Relaxed structures: Ge/Si0.34375Ge0.65625 on Si0.75Ge0.25(001)

Each layer is strained to the substrate's lattice, and an alloy is one quasirandom cell.

A superlattice of the two layers (Ge81Si15), relaxed in r2SCAN:
96
Lattice="7.7584 0 0 0 7.7584 0 0 0 34.2007" pbc="T T T"
Ge 7.752 0.017 0.712
Ge 3.879 3.888 0.743
Ge 7.757 3.862 0.722
Ge 3.885 7.748 0.737
Ge 1.936 3.881 2.174
Ge 5.822 3.881 2.176
Ge 1.933 7.756 2.166
Ge 5.825 7.755 2.176
Ge 1.938 1.938 3.611
Ge 5.82 1.94 3.614
Ge 1.935 5.819 3.614
Ge 5.823 5.818 3.617
Ge 0 1.938 5.055
Ge 3.879 1.939 5.053
Ge 0 5.82 5.059
Ge 3.879 5.819 5.052
Ge 0 0 6.499
Ge 3.879 -0.001 6.496
Ge 0.001 3.878 6.497
Ge 3.878 3.879 6.495
Ge 1.94 0 7.939
Ge 5.818 0 7.939
Ge 1.94 3.879 7.939
Ge 5.818 3.879 7.939
Ge 1.94 1.939 9.381
Ge 5.819 1.939 9.382
Ge 1.94 5.819 9.381
Ge 5.819 5.819 9.382
Ge 0.001 1.939 10.823
Ge 3.878 1.939 10.822
Ge 0.001 5.819 10.824
Ge 3.878 5.82 10.823
Ge 0.002 0.001 12.269
Ge 3.878 0.001 12.267
Ge 0 3.879 12.265
Ge 3.879 3.878 12.263
Ge 1.941 0.002 13.716
Ge 5.818 0.002 13.707
Ge 1.941 3.878 13.704
Ge 5.817 3.878 13.704
Ge 5.818 1.941 15.149
Ge 1.943 5.811 15.15
Ge 5.816 5.817 15.142
Ge 1.941 1.947 15.158
Ge 3.884 1.947 16.6
Ge 7.754 1.948 16.595
Ge 3.884 5.813 16.595
Ge 7.755 5.811 16.58
Ge 3.881 0 18.031
Ge 7.734 3.886 18.046
Ge 7.756 7.753 18.011
Ge 3.906 3.881 18.057
Ge 1.936 3.899 19.475
Si 5.825 3.899 19.466
Ge 1.929 7.738 19.459
Ge 5.829 7.739 19.466
Si 5.826 5.793 20.836
Ge 1.908 1.931 20.895
Ge 5.852 1.969 20.87
Si 1.934 5.827 20.858
Ge 3.885 5.842 22.221
Ge 7.755 5.815 22.247
Ge 3.885 1.916 22.287
Si 7.754 1.942 22.31
Si 7.731 0.007 23.642
Si 0.024 3.872 23.647
Ge 3.854 3.897 23.67
Si 3.908 7.739 23.661
Si 1.909 3.907 25.039
Ge 5.85 3.906 25.041
Ge 1.936 7.731 25.016
Si 5.824 7.729 25.016
Ge 5.822 1.907 26.415
Ge 1.935 1.967 26.42
Si 1.93 5.796 26.416
Si 5.826 5.847 26.411
Ge 3.882 5.815 27.794
Ge 7.755 5.821 27.802
Ge 3.882 1.945 27.855
Ge 7.754 1.94 27.863
Ge 3.911 3.896 29.284
Ge 7.726 3.899 29.28
Ge 0.005 7.741 29.264
Ge 3.873 7.744 29.262
Ge 1.936 3.908 30.695
Si 5.822 3.908 30.703
Ge 1.936 7.729 30.707
Ge 5.822 7.731 30.697
Ge 1.91 1.943 32.117
Ge 5.847 1.967 32.093
Si 1.94 5.815 32.104
Si 5.819 5.795 32.081
Ge 3.884 1.944 33.518
Si 7.752 1.945 33.521
Ge 3.884 5.814 33.476
Ge 7.754 5.813 33.476
